Relaxed point defects in Ba2SnO4 (I4/mmm)

Each is one defect in a periodic cell, named by the atoms that it adds and removes. Nearby atoms may have rearranged, and its site needn't be the most stable one. Unless it was free, the lattice is the bulk crystal's, which may come from another functional.

O in place of one Sn atom (Ba18O37Sn8, charge -3, atomic moments summing to 0.9 μB), loosely relaxed in r2SCAN:
63
Lattice="-6.2381 -6.2381 -6.6569 -6.2381 6.2381 -6.6569 6.2381 -6.2381 -6.6569" pbc="T T T"
Ba -2.114 -6.259 -15.253
O -4.186 -4.183 -15.336
Ba -6.267 -2.105 -15.256
Ba -2.047 -10.406 -15.158
Ba -2.172 -2.188 -15.176
O -2.101 -8.278 -13.272
Sn -0.002 -8.282 -13.29
O -4.165 -6.247 -13.259
O -6.256 -4.153 -13.27
Sn -4.173 -4.163 -13.258
O -2.118 -4.225 -13.277
Sn -0.018 -4.196 -13.288
O -8.299 -2.091 -13.289
O -4.227 -2.108 -13.285
Sn -8.296 0.009 -13.303
Sn -4.2 -0.01 -13.304
O -0.009 -6.239 -13.231
O -6.248 -0.001 -13.237
Ba -1.886 -1.882 -11.476
Ba -2.104 -6.242 -11.309
Ba -6.252 -2.077 -11.323
O -0.006 -8.291 -11.202
O -8.29 -4.17 -11.199
O -4.202 -4.173 -11.201
O -0.018 -4.188 -11.2
O -8.302 0.002 -11.21
O -4.189 -0.002 -11.212
O -0.008 -0.003 -10.887
O -5.587 -6.06 -8.956
O 1.92 -6.255 -8.727
O -1.94 -6.22 -8.725
O -2.07 -2.055 -8.679
O 2.078 -2.086 -8.684
O -6.23 -1.923 -8.726
O -6.257 1.927 -8.725
O -2.103 2.084 -8.684
Ba 0.007 -4.136 -8.598
Ba -4.144 0.019 -8.595
Ba -4.084 -4.046 -8.52
Ba -0.011 0 -8.472
Ba -4.209 4.162 -8.497
O 4.016 -6.254 -6.716
O -4.036 -6.222 -6.709
O -6.231 -4.018 -6.738
O -6.263 4.016 -6.729
O -2.031 -4.13 -6.621
O 2.043 -4.149 -6.632
Sn -2.084 -2.076 -6.599
O -0.001 -2.087 -6.61
Sn 2.085 -2.096 -6.608
O -4.139 -2.015 -6.616
O -2.092 0.009 -6.605
O -4.156 2.037 -6.609
Sn -2.104 2.095 -6.606
Ba -4.377 -4.358 -4.817
Ba 4.35 -4.353 -4.803
Ba -0.01 0.001 -4.844
Ba -4.365 4.352 -4.804
Ba -0.004 -4.163 -4.666
Ba -4.156 0.004 -4.654
O -2.054 -2.057 -4.543
O 2.038 -2.073 -4.544
O -0.645 -0.183 -2.269

O in place of one Sn atom (Ba18O37Sn8, charge -5, atomic moments summing to 0.9 μB), loosely relaxed in r2SCAN:
63
Lattice="-6.2381 -6.2381 -6.6569 -6.2381 6.2381 -6.6569 6.2381 -6.2381 -6.6569" pbc="T T T"
O -4.209 -8.234 -15.342
O -4.209 -4.245 -15.341
Ba -2.134 -6.237 -15.227
Ba -6.286 -2.092 -15.243
Ba -1.985 -1.969 -15.152
O -4.222 -2.063 -13.443
O -0.052 -10.255 -13.283
O -2.131 -8.266 -13.3
Sn -0.053 -8.279 -13.26
O -0.032 -6.239 -13.265
O -2.129 -4.211 -13.302
Sn -0.053 -4.198 -13.258
O -6.279 -4.125 -13.274
Sn -4.178 -4.115 -13.28
O -0.048 -2.222 -13.285
O -8.32 -2.096 -13.267
O -10.276 -0.004 -13.293
Sn -8.298 0 -13.271
O -4.183 -6.238 -13.183
O -6.239 -0.002 -13.141
Ba -1.969 -1.907 -11.415
O -4.16 -3.815 -11.274
Ba -6.251 -2.089 -11.313
O -0.071 -8.263 -11.173
Ba -2.247 -6.241 -11.21
O -0.07 -4.212 -11.173
O -8.304 0 -11.175
O -4.184 -0.001 -11.199
O -0.017 0.002 -10.833
O -4.398 -6.248 -9.878
O 1.946 -6.236 -8.749
O -2.133 -2.062 -8.668
O -6.271 -1.969 -8.705
O -6.268 1.973 -8.705
O -2.138 2.067 -8.667
O -1.728 -6.234 -8.645
Ba -0.054 -4.149 -8.587
Ba -4.174 -0.002 -8.569
Ba -4.346 -4.263 -8.491
Ba 4.247 -4.26 -8.499
Ba -4.326 4.239 -8.492
Ba -0.045 -0.002 -8.425
O 2.015 -4.177 -6.783
Sn 2.034 -6.239 -6.658
O 4.012 -6.237 -6.671
O -2.085 -4.143 -6.607
Sn -2.14 -2.095 -6.6
O -0.042 -2.117 -6.618
Sn 2.058 -2.124 -6.623
O -4.198 -2.002 -6.553
O -2.179 -0.001 -6.631
Sn -2.139 2.092 -6.598
O -4.197 1.998 -6.55
Ba -4.385 -4.351 -4.767
Ba 4.273 -4.335 -4.761
Ba -0.069 -0.003 -4.784
Ba -4.387 4.354 -4.768
Ba -0.014 -4.151 -4.659
Ba -4.207 -0.001 -4.653
O 2.073 -2.42 -4.619
O -2.089 -2.072 -4.537
O -2.087 2.072 -4.537
O -0.259 0.017 -2.313

Ba in place of one O atom (Ba19O35Sn9, charge +2), loosely relaxed in r2SCAN:
63
Lattice="-6.2381 -6.2381 -6.6569 -6.2381 6.2381 -6.6569 6.2381 -6.2381 -6.6569" pbc="T T T"
Sn -6.222 -6.24 -19.702
O -8.261 -4.023 -15.513
O -4.127 -8.31 -15.421
O -4.126 -4.17 -15.42
Ba -2.061 -6.241 -15.322
Ba -6.184 -2.048 -15.276
Ba -2.02 -2.019 -15.256
Ba -5.776 -6.24 -15.154
Ba -10.427 -2.013 -15.231
Sn -4.153 -8.318 -13.356
O -2.071 -8.223 -13.408
O -2.07 -4.257 -13.407
O -6.21 -4.212 -13.374
Sn -4.153 -4.162 -13.355
O 0.003 -10.327 -13.291
O -4.102 -6.24 -13.3
O -0.046 -6.24 -13.297
O 0.002 -2.153 -13.291
O -8.274 -2.115 -13.339
O -4.125 -2.105 -13.303
O -10.318 -0.001 -13.312
Sn -4.14 -0.002 -13.26
O -2.137 -0.003 -12.906
Ba -2.077 -9.837 -11.48
Ba -2.079 -2.644 -11.48
Ba -2.061 -6.239 -11.379
Ba -10.26 -2.181 -11.426
Ba -6.248 -2.114 -11.402
O -4.162 -8.252 -11.282
O 0.038 -8.247 -11.279
Ba -6.233 -6.24 -11.336
O -4.165 -4.226 -11.281
O 0.038 -4.233 -11.28
O -8.249 -0.001 -11.284
O -4.364 -0.002 -11.174
Ba -2.09 -0.002 -10.117
O -2.023 -2.217 -8.856
O -6.252 -2.077 -8.753
O -6.255 2.073 -8.753
O -2.044 -6.241 -8.75
O 2.228 -6.24 -8.675
Ba -4.188 -4.229 -8.574
Ba 0.052 -4.193 -8.62
Ba 4.218 -4.222 -8.599
Ba -4.595 -0.001 -8.523
O -2.041 -0.002 -7.097
Sn -2.047 -2.048 -6.774
Sn -2.047 2.044 -6.773
Sn -2.033 -6.24 -6.686
O 0.043 -6.24 -6.722
O -2.035 -4.127 -6.681
Sn -6.205 -2.067 -6.691
O -4.128 -2.048 -6.728
O 0.028 -2.029 -6.717
O -4.127 2.044 -6.728
Sn -6.204 2.064 -6.692
O 2.114 -4.137 -6.646
Ba -4.021 -4.06 -4.769
Ba -0.01 -4.128 -4.744
O -2.059 -1.951 -4.692
Ba -4.117 -0.001 -4.705
O -2.059 1.948 -4.691
O -0.085 -0.002 -1.869

Ba in place of one O atom (Ba19O35Sn9, charge +4), loosely relaxed in r2SCAN:
63
Lattice="-6.2381 -6.2381 -6.6569 -6.2381 6.2381 -6.6569 6.2381 -6.2381 -6.6569" pbc="T T T"
O -8.275 -4 -15.504
O -4.115 -8.311 -15.413
O -4.114 -4.168 -15.412
Ba -2.079 -10.365 -15.342
Ba -2.055 -6.24 -15.301
Ba -10.378 -2.07 -15.276
Ba -2.079 -2.115 -15.341
Ba -6.188 -2.038 -15.259
Ba -5.73 -6.24 -15.137
O -2.058 -8.243 -13.398
O -6.204 -4.19 -13.403
O -2.058 -4.238 -13.397
O -4.083 -6.24 -13.309
O -0.059 -6.24 -13.286
Sn -4.142 -4.144 -13.346
O -8.299 -2.097 -13.334
O -4.079 -2.078 -13.3
Sn -8.29 -0.002 -13.314
O 0.007 -10.448 -13.178
O 0.007 -2.032 -13.181
Sn -4.093 -0.002 -13.245
O -10.504 -0.002 -13.106
O -1.919 -0.002 -12.71
Ba -2.099 -9.86 -11.466
Ba -2.098 -2.619 -11.466
Ba -2.072 -6.24 -11.372
Ba -10.245 -2.216 -11.42
Ba -6.238 -2.113 -11.413
O -4.162 -8.269 -11.291
O 0.042 -8.283 -11.275
O -4.161 -4.21 -11.29
O 0.044 -4.197 -11.275
O -8.279 -0.001 -11.278
O -4.291 -0.002 -11.185
Ba -2.102 -0.002 -9.989
O -2.039 -2.241 -8.846
O -2.181 -6.24 -8.693
O -6.249 -2.145 -8.715
O -6.25 2.14 -8.715
O 2.342 -6.239 -8.628
Ba -4.14 -4.172 -8.618
Ba 0.05 -4.203 -8.602
Ba -4.662 -0.002 -8.514
O -2.039 -0.002 -7.122
Sn -2.052 -2.052 -6.779
Sn -2.052 2.049 -6.779
O 0.053 -6.24 -6.723
O -2.061 -4.145 -6.677
Sn -6.21 -2.1 -6.665
O -4.143 -2.053 -6.735
O 0.033 -2.052 -6.746
Sn 2.095 -2.096 -6.69
O -4.143 2.048 -6.735
Sn -6.21 2.096 -6.665
O 2.159 -4.163 -6.643
Ba 0 -4.128 -4.756
Ba -4.005 -4.025 -4.763
Ba -0.005 -0.002 -4.753
O -2.075 -1.977 -4.714
Ba -4.113 -0.002 -4.716
O -2.076 1.975 -4.715
O -0.118 -0.002 -2.142
Sn -0.025 -0.002 -0.17

Ba in place of one O atom (Ba19O35Sn9, charge +3, atomic moments summing to 0.5 μB), loosely relaxed in r2SCAN:
63
Lattice="-6.2381 -6.2381 -6.6569 -6.2381 6.2381 -6.6569 6.2381 -6.2381 -6.6569" pbc="T T T"
O -8.274 -4.005 -15.502
O -4.111 -8.319 -15.41
O -4.111 -4.161 -15.411
Ba -2.057 -10.408 -15.308
Ba -2.056 -6.24 -15.306
Ba -2.057 -2.072 -15.308
Ba -10.394 -2.046 -15.259
Ba -6.186 -2.042 -15.265
Ba -5.74 -6.24 -15.133
O -2.06 -8.242 -13.401
O -6.207 -4.196 -13.382
O -2.06 -4.239 -13.401
Sn -4.146 -8.327 -13.346
O -4.077 -6.24 -13.294
O -0.054 -6.24 -13.294
Sn -4.146 -4.153 -13.347
O -8.291 -2.103 -13.331
O -4.103 -2.09 -13.302
Sn -4.112 -0.002 -13.255
Sn -0.008 -0.002 -13.297
O 0.006 -10.397 -13.237
O 0.006 -2.083 -13.238
O -10.41 -0.001 -13.24
O -2.039 -0.003 -12.839
Ba -2.088 -9.86 -11.474
Ba -2.088 -2.619 -11.474
Ba -6.235 -6.239 -11.366
Ba -2.062 -6.24 -11.372
Ba -10.269 -2.18 -11.42
Ba -6.244 -2.111 -11.408
O -4.16 -8.263 -11.284
O 0.039 -8.268 -11.278
O -4.161 -4.215 -11.284
O 0.04 -4.212 -11.278
O -8.271 0 -11.28
O -4.32 -0.002 -11.183
Ba -2.079 -0.002 -10.049
O -2.037 -2.236 -8.845
O -2.112 -6.241 -8.72
O 2.282 -6.239 -8.654
O -6.249 -2.122 -8.731
O -6.251 2.117 -8.731
Ba -4.156 -4.195 -8.602
Ba 0.052 -4.2 -8.608
Ba -4.628 -0.003 -8.521
O -2.042 -0.001 -7.114
Sn -2.05 -2.052 -6.771
Sn -2.05 2.049 -6.771
Sn -2.048 -6.24 -6.67
O 0.046 -6.24 -6.718
O -2.052 -4.138 -6.674
Sn -6.206 -2.086 -6.677
O -4.137 -2.054 -6.728
O 0.031 -2.046 -6.725
Sn -6.206 2.082 -6.677
O -4.137 2.05 -6.729
O 2.135 -4.152 -6.644
Ba -4.03 -4.06 -4.763
Ba -0.006 -4.131 -4.751
O -2.07 -1.96 -4.7
Ba -4.119 -0.001 -4.709
O -2.071 1.959 -4.701
O -0.108 -0.002 -2.013

Ba in place of one Sn atom (Ba19O36Sn8, charge -1, atomic moments summing to 0.9 μB), loosely relaxed in r2SCAN:
63
Lattice="-6.2381 -6.2381 -6.6569 -6.2381 6.2381 -6.6569 6.2381 -6.2381 -6.6569" pbc="T T T"
O -4.144 -4.15 -15.393
Ba -2.082 -6.242 -15.287
Ba -6.237 -2.09 -15.287
Ba -2.108 -2.108 -15.241
O -2.104 -8.271 -13.314
O -4.17 -6.242 -13.311
O 0.001 -6.24 -13.294
O -6.236 -4.181 -13.31
Sn -4.16 -4.167 -13.314
O -2.104 -4.212 -13.314
O -8.265 -2.111 -13.314
O -4.209 -2.112 -13.314
Sn -8.216 -0.004 -13.316
O -6.237 -0.005 -13.302
Sn -4.259 -0.004 -13.317
Ba 0.001 -0.003 -13.296
Ba -2.107 -2.111 -11.388
Ba -2.083 -6.241 -11.342
Ba -6.237 -2.089 -11.342
O 0.003 -8.23 -11.222
O 0.002 -4.244 -11.224
O -4.143 -4.148 -11.234
O -8.226 -0.004 -11.222
O -4.248 -0.004 -11.223
O -0.031 0.007 -10.901
O -6.251 -6.218 -9.051
O -1.967 -6.242 -8.753
O 1.967 -6.243 -8.754
O -6.235 -1.965 -8.752
O -6.235 1.956 -8.754
O -2.089 -2.097 -8.736
O 2.09 -2.093 -8.737
O -2.093 2.092 -8.735
Ba 0.001 -4.156 -8.63
Ba -4.13 -4.133 -8.584
Ba 4.136 -4.136 -8.584
Ba -4.152 -0.003 -8.63
Ba -4.125 4.126 -8.585
Ba 0.005 -0.006 -8.489
O -3.901 -6.243 -6.674
O 3.902 -6.245 -6.677
O -2.027 -4.135 -6.657
O 2.03 -4.135 -6.659
O -6.231 -3.903 -6.677
Sn -2.072 -2.079 -6.658
O 0.002 -2.067 -6.655
Sn 2.078 -2.079 -6.658
Sn -6.236 -1.981 -6.659
O -4.128 -2.029 -6.657
O -2.06 -0.004 -6.653
Sn -6.236 1.977 -6.661
O -4.129 2.024 -6.656
Sn -2.072 2.071 -6.657
O -6.232 3.899 -6.69
Ba 0.005 -0.005 -4.815
Ba 0.003 -4.157 -4.685
Ba -4.128 -4.131 -4.731
Ba 4.133 -4.136 -4.729
Ba -4.151 -0.003 -4.685
Ba -4.125 4.122 -4.731
O -2.093 -2.1 -4.578
O 2.092 -2.095 -4.578
O -2.095 2.095 -4.578

Sn in place of one O atom (Ba18O35Sn10, charge +2), loosely relaxed in r2SCAN:
63
Lattice="-6.2381 -6.2381 -6.6569 -6.2381 6.2381 -6.6569 6.2381 -6.2381 -6.6569" pbc="T T T"
Sn -6.187 -6.24 -19.901
O -6.194 -6.131 -17.874
O -4.236 -8.091 -15.368
O -4.041 -4.161 -15.323
Ba -10.344 -2.096 -15.266
Ba -6.208 -6.211 -15.221
Ba -2.063 -6.215 -15.217
Ba -6.207 -2.107 -15.221
Ba -2.062 -2.103 -15.218
Sn -4.135 -8.31 -13.307
O -2.029 -8.32 -13.343
Sn -8.296 -4.159 -13.327
O -6.194 -4.159 -13.35
Sn -4.105 -4.16 -13.266
O -8.328 -2.071 -13.317
Sn -8.262 -0.014 -13.253
O -6.21 -0.016 -13.253
Sn -4.135 -0.01 -13.306
Sn 0.051 -8.313 -13.245
O -4.104 -6.235 -13.219
O -2.006 -4.159 -13.228
O -4.107 -2.085 -13.22
Ba -10.398 -1.846 -11.473
Ba -2.064 -6.257 -11.351
Ba -6.22 -6.188 -11.355
Ba -6.221 -2.131 -11.357
Ba -2.064 -2.062 -11.351
O -8.169 -4.16 -11.312
O -4.078 -8.394 -11.25
O 0.042 -8.426 -11.219
O -4.112 -4.159 -11.205
O 0.092 -4.159 -11.18
O -8.303 -0.029 -11.198
O -4.08 0.074 -11.248
Ba 2.661 -4.16 -9.447
O 2.003 -6.466 -8.711
O -2.05 -6.212 -8.672
O -6.023 -6.098 -8.691
O -6.025 -2.224 -8.69
O -2.05 -2.109 -8.671
O -6.18 2.079 -8.657
O -2.112 2.078 -8.722
Ba -3.896 -4.161 -8.614
Ba -4.104 0.019 -8.608
Ba -0.295 -4.16 -8.515
Sn -7.107 -4.159 -8.242
O 2.024 -4.16 -6.812
O 4.207 -6.244 -6.68
O -2.089 -0.011 -6.66
O -4.119 -6.15 -6.605
O -2.037 -4.16 -6.551
O -4.121 -2.168 -6.607
Sn -2.023 -2.067 -6.596
O 0.029 -2.065 -6.595
O -6.182 -0.042 -6.642
Sn -6.179 2.08 -6.596
O -4.126 2.078 -6.57
O -6.181 4.201 -6.642
Ba -4.158 -0.232 -4.815
Ba 0.067 -4.16 -4.661
Ba 4.126 -4.159 -4.708
Ba -4.059 -4.158 -4.617
O -2.066 -2.053 -4.542

Sn in place of one O atom (Ba18O35Sn10, charge +4), loosely relaxed in r2SCAN:
63
Lattice="-6.2381 -6.2381 -6.6569 -6.2381 6.2381 -6.6569 6.2381 -6.2381 -6.6569" pbc="T T T"
O -4.142 -8.325 -15.405
O -4.139 -4.155 -15.403
Ba -2.078 -10.379 -15.316
Ba -2.053 -6.24 -15.306
Ba -2.078 -2.102 -15.315
Ba -6.137 -2.025 -15.264
Ba -5.887 -6.24 -15.059
O -8.296 -2.132 -13.498
O -2.059 -8.259 -13.412
O -6.236 -4.158 -13.403
Sn -4.15 -4.157 -13.352
O -2.059 -4.221 -13.412
O -4.078 -6.241 -13.296
O -0.034 -6.24 -13.295
O -4.105 -2.074 -13.273
Sn -4.061 -0.003 -13.274
O 0.012 -10.457 -13.188
O 0.013 -2.024 -13.192
O -10.466 -0.002 -13.202
O -6.146 -0.002 -13.23
O -1.997 -0.006 -13.128
Ba -2.099 -9.893 -11.466
Ba -2.098 -2.586 -11.468
Ba -6.221 -6.241 -11.384
Ba -2.059 -6.239 -11.388
Ba -10.28 -2.161 -11.404
Ba -6.252 -2.132 -11.392
O -4.175 -8.276 -11.297
O 0.024 -8.284 -11.278
O -4.175 -4.205 -11.295
O 0.025 -4.195 -11.278
O -8.304 -4.085 -11.294
O -8.305 -0.002 -11.33
O -3.893 -0.001 -11.085
Sn -2.006 -0.001 -10.165
O -2.163 -1.698 -8.863
O -2.162 1.696 -8.862
O -2.071 -6.242 -8.728
O 2.174 -6.241 -8.676
O -6.221 -2.155 -8.716
O -6.219 2.149 -8.717
Ba -4.175 -4.167 -8.63
Ba 0.101 -4.219 -8.608
Ba -4.175 4.162 -8.63
Ba -4.487 -0.003 -8.46
O -2.059 -4.11 -6.842
Sn -2.045 -6.24 -6.7
Sn -6.208 -2.091 -6.673
O -4.137 -2.088 -6.698
O 0.002 -2.086 -6.748
Sn 2.087 -2.086 -6.697
Sn -2.069 -2.037 -6.697
Sn -2.069 2.032 -6.698
Sn -6.207 2.086 -6.673
O -4.136 2.082 -6.697
O 2.135 -4.17 -6.617
O -2.048 -0.002 -6.578
Ba -4.042 -4.082 -4.746
Ba -0.013 -4.111 -4.735
Ba -4.132 -0.002 -4.69
O -2.066 -2.157 -4.636
O -0.009 -0.001 -2.167
Sn -0.014 -0.002 -0.182

Sn in place of one O atom (Ba18O35Sn10, charge +6), loosely relaxed in r2SCAN:
63
Lattice="-6.2381 -6.2381 -6.6569 -6.2381 6.2381 -6.6569 6.2381 -6.2381 -6.6569" pbc="T T T"
Ba -2.089 -10.323 -15.379
O -4.152 -4.124 -15.407
Ba -2.089 -2.158 -15.378
Ba -2.094 -6.241 -15.335
Ba -6.182 -2.059 -15.317
Ba -5.812 -6.239 -15.186
O -8.33 -2.149 -13.562
O -6.258 -4.135 -13.451
O -2.089 -8.228 -13.399
O -2.089 -4.254 -13.399
Sn -4.173 -4.156 -13.361
O -0.154 -10.464 -13.275
O -4.146 -6.241 -13.312
O -0.036 -6.24 -13.317
O -4.022 -2.017 -13.274
O -0.153 -2.017 -13.275
O -10.448 -0.002 -13.253
O -6.202 -0.003 -13.258
Ba -2.091 -9.848 -11.446
Ba -2.09 -6.239 -11.414
Ba -2.088 -2.634 -11.446
Ba -6.322 -2.155 -11.421
O -8.322 -0.002 -11.377
O 0.057 -8.303 -11.319
O -4.233 -4.178 -11.316
O 0.06 -4.178 -11.319
O -8.328 -4.093 -11.334
O -3.648 -0.001 -11.256
O -0.53 -0.003 -11.254
Sn -2.091 -0.002 -10.023
O -2.093 -1.672 -8.953
O -2.09 1.668 -8.954
O -2.09 -6.242 -8.762
O -6.262 -2.123 -8.751
O -6.263 2.116 -8.75
O 2.293 -6.24 -8.668
Ba -4.231 -4.18 -8.661
Ba 0.054 -4.185 -8.661
O 2.085 -2.119 -8.75
Ba -4.232 4.177 -8.66
Ba -4.615 -0.004 -8.54
O -2.091 -4.093 -6.905
O -4.155 -2.093 -6.794
O -0.02 -2.108 -6.797
O -4.155 2.089 -6.796
Sn -6.192 -6.24 -6.685
Sn -2.088 -6.24 -6.743
Sn 2.019 -6.241 -6.683
Sn -6.242 -2.084 -6.706
Sn 2.065 -2.087 -6.704
Sn -2.088 -2.033 -6.718
O -2.068 -0.002 -6.664
Sn -2.088 2.029 -6.718
Sn -6.242 2.079 -6.705
O 2.215 -4.226 -6.62
Ba -4.093 -4.086 -4.758
Ba -0.084 -4.087 -4.763
Ba -4.094 4.083 -4.758
O -2.089 -2.149 -4.677
O 2.004 -2.065 -4.66
Ba -4.146 -0.002 -4.724
Ba -0.027 -0.002 -4.722
O -0.222 -0.002 -2.012

Sn in place of one O atom (Ba18O35Sn10, charge -2), loosely relaxed in r2SCAN:
63
Lattice="-6.2381 -6.2381 -6.6569 -6.2381 6.2381 -6.6569 6.2381 -6.2381 -6.6569" pbc="T T T"
Sn -6.228 -6.245 -17.551
Ba -2.143 -6.24 -15.307
O -4.079 -4.082 -15.312
Ba -6.236 -2.147 -15.309
Ba -2.101 -2.102 -15.257
Ba -6.237 -6.238 -14.773
O -2.077 -8.287 -13.3
O -2.078 -4.194 -13.301
Sn -4.141 -4.146 -13.276
O -8.283 -2.081 -13.304
O -4.19 -2.082 -13.301
O -4.104 -6.24 -13.236
O -6.236 -4.108 -13.228
Ba -2.029 -6.24 -11.374
Ba -2.19 -2.195 -11.351
Ba -6.237 -2.031 -11.374
O 0.004 -8.266 -11.285
O 0.003 -4.214 -11.285
O -8.26 -0.003 -11.287
O -4.213 -0.003 -11.285
O -4.185 -8.284 -11.221
O -4.185 -4.196 -11.22
O -1.95 -6.24 -8.781
O 1.957 -6.242 -8.779
O -6.235 -1.958 -8.781
O -6.236 1.953 -8.781
Ba 0.002 -4.095 -8.652
O -2.157 -2.159 -8.655
O 2.162 -2.161 -8.656
O -2.154 2.152 -8.654
Ba -4.135 -4.137 -8.601
Ba 4.14 -4.14 -8.601
Ba -4.092 -0.001 -8.649
Ba -4.135 4.134 -8.602
O -4.059 -6.24 -6.893
O 4.063 -6.24 -6.887
O -6.235 -4.063 -6.885
O -6.237 4.059 -6.888
Sn -2.05 -6.24 -6.706
O 0.002 -6.24 -6.679
Sn 2.053 -6.24 -6.704
Sn -6.236 -2.053 -6.703
O -6.236 -0.002 -6.679
Sn -6.236 2.05 -6.704
O -2.045 -4.16 -6.645
O 2.049 -4.161 -6.645
Sn -2.093 -2.096 -6.619
O 0.002 -2.133 -6.575
Sn 2.097 -2.097 -6.62
O -4.156 -2.047 -6.643
O -2.131 -0.002 -6.577
O -4.157 2.045 -6.645
Sn -2.093 2.093 -6.618
Ba 0.002 -4.211 -4.718
Ba -4.044 -4.048 -4.695
Ba 4.048 -4.048 -4.694
Ba -4.204 -0.001 -4.716
Ba 0.001 -0.001 -4.653
Ba -4.045 4.044 -4.695
O -2.049 -2.048 -4.563
O -2.051 2.045 -4.563
O 0.001 -0.001 -2.158
Sn 0.003 -0.002 -0.143

Sn in place of one O atom (Ba18O35Sn10, charge +3, atomic moments summing to 0.7 μB), loosely relaxed in r2SCAN:
63
Lattice="-6.2381 -6.2381 -6.6569 -6.2381 6.2381 -6.6569 6.2381 -6.2381 -6.6569" pbc="T T T"
O -4.143 -8.319 -15.416
O -4.142 -4.162 -15.417
Ba -2.045 -10.411 -15.284
Ba -2.057 -6.241 -15.318
Ba -2.045 -2.071 -15.284
Ba -6.141 -2.03 -15.274
Ba -5.891 -6.24 -15.116
O -8.28 -2.137 -13.488
Sn -4.157 -8.316 -13.36
O -2.069 -8.246 -13.415
O -6.233 -4.174 -13.407
Sn -4.157 -4.165 -13.36
O -2.069 -4.235 -13.416
O 0.013 -10.376 -13.266
O -4.106 -6.241 -13.301
O -0.037 -6.241 -13.284
O -4.115 -2.085 -13.283
O 0.014 -2.107 -13.268
Sn -12.463 -0.003 -13.298
Sn -4.082 -0.002 -13.278
O -6.148 -0.002 -13.24
O -2.056 -0.005 -13.146
Ba -2.083 -9.896 -11.479
Ba -2.084 -2.582 -11.481
Ba -2.065 -6.24 -11.387
Ba -10.276 -2.146 -11.421
Ba -6.245 -2.124 -11.39
O -4.171 -8.273 -11.293
O 0.013 -8.272 -11.274
Ba -6.222 -6.24 -11.348
O -4.171 -4.206 -11.293
O 0.013 -4.209 -11.274
O -8.287 -4.1 -11.283
O -8.281 -0.001 -11.328
O -4.008 -0.003 -11.087
Sn -2.089 -0.002 -10.161
O -1.985 -6.24 -8.755
O -2.172 -1.744 -8.849
O -2.173 1.741 -8.848
O 2.149 -6.241 -8.689
O -6.22 -2.103 -8.734
O -6.22 2.094 -8.735
Ba -4.189 -4.186 -8.608
Ba 0.097 -4.212 -8.617
Ba -4.189 4.18 -8.608
Ba -4.493 -0.003 -8.446
O -2.042 -4.104 -6.831
O -4.108 -6.241 -6.671
Sn -2.024 -6.24 -6.716
Sn -6.21 -2.077 -6.679
O -4.132 -2.073 -6.677
O 0.005 -2.068 -6.749
Sn -2.063 -2.035 -6.696
Sn -2.063 2.032 -6.696
Sn -6.21 2.071 -6.68
O -4.132 2.068 -6.676
O 2.124 -4.158 -6.624
O -2.038 -0.002 -6.582
Ba -4.037 -4.097 -4.764
Ba -0.007 -4.118 -4.733
Ba -4.131 -0.002 -4.684
O -2.05 -2.141 -4.626
O -0.017 -0.003 -2.033

Sn in place of one O atom (Ba18O35Sn10, charge +1, atomic moments summing to 0.9 μB), loosely relaxed in r2SCAN:
63
Lattice="-6.2381 -6.2381 -6.6569 -6.2381 6.2381 -6.6569 6.2381 -6.2381 -6.6569" pbc="T T T"
Sn -6.194 -6.227 -19.887
O -6.184 -6.199 -17.822
O -4.26 -8.11 -15.368
O -4.033 -4.16 -15.339
Ba -10.362 -2.071 -15.265
Ba -6.218 -6.221 -15.217
Ba -2.067 -6.225 -15.216
Ba -6.217 -2.097 -15.216
Ba -2.067 -2.092 -15.216
O -6.204 -4.159 -13.364
Sn -4.15 -8.299 -13.294
O -2.091 -8.23 -13.296
Sn -8.304 -4.16 -13.346
Sn -4.115 -4.159 -13.277
O -8.331 -2.077 -13.328
O -2.09 -0.087 -13.293
O -6.216 -0.012 -13.25
Sn -4.149 -0.019 -13.293
O -10.326 0.057 -13.25
Sn 0.042 -8.329 -13.229
O -4.138 -6.221 -13.229
O -2.013 -4.159 -13.24
O -4.137 -2.097 -13.23
Sn -8.262 -0.018 -13.247
Ba -10.408 -1.878 -11.465
Ba -2.069 -6.254 -11.354
Ba -6.228 -6.184 -11.372
Ba -6.227 -2.136 -11.372
Ba -2.069 -2.065 -11.354
O -8.187 -4.16 -11.326
O 0.051 -8.353 -11.163
O -4.099 -4.158 -11.215
O 0.086 -4.16 -11.189
O -8.295 -0.032 -11.187
O -4.113 0.081 -11.232
Ba 2.751 -4.159 -9.386
O -5.943 -6.103 -8.79
O -5.942 -2.221 -8.79
O 1.98 -6.446 -8.71
O -2.026 -6.209 -8.674
O -2.028 -2.112 -8.673
O -6.197 2.079 -8.666
O -2.12 2.077 -8.744
Ba -3.854 -4.161 -8.628
Ba -4.123 -0.01 -8.608
Ba -0.264 -4.16 -8.514
Sn -6.994 -4.159 -8.213
O 2.021 -4.159 -6.784
O -6.185 -0.045 -6.656
O -2.093 -0.005 -6.67
O -6.185 4.202 -6.654
O -4.09 -2.139 -6.594
Sn -2.025 -2.064 -6.59
O 0.022 -2.07 -6.593
Sn -6.186 2.079 -6.609
O -4.134 2.078 -6.589
O -2.026 -4.16 -6.548
Ba -4.17 -0.202 -4.809
Ba 0.06 -4.16 -4.656
Ba 4.119 -4.158 -4.718
Ba -4.071 -4.16 -4.627
O 2.126 -2.162 -4.576
O -2.058 -2.052 -4.53
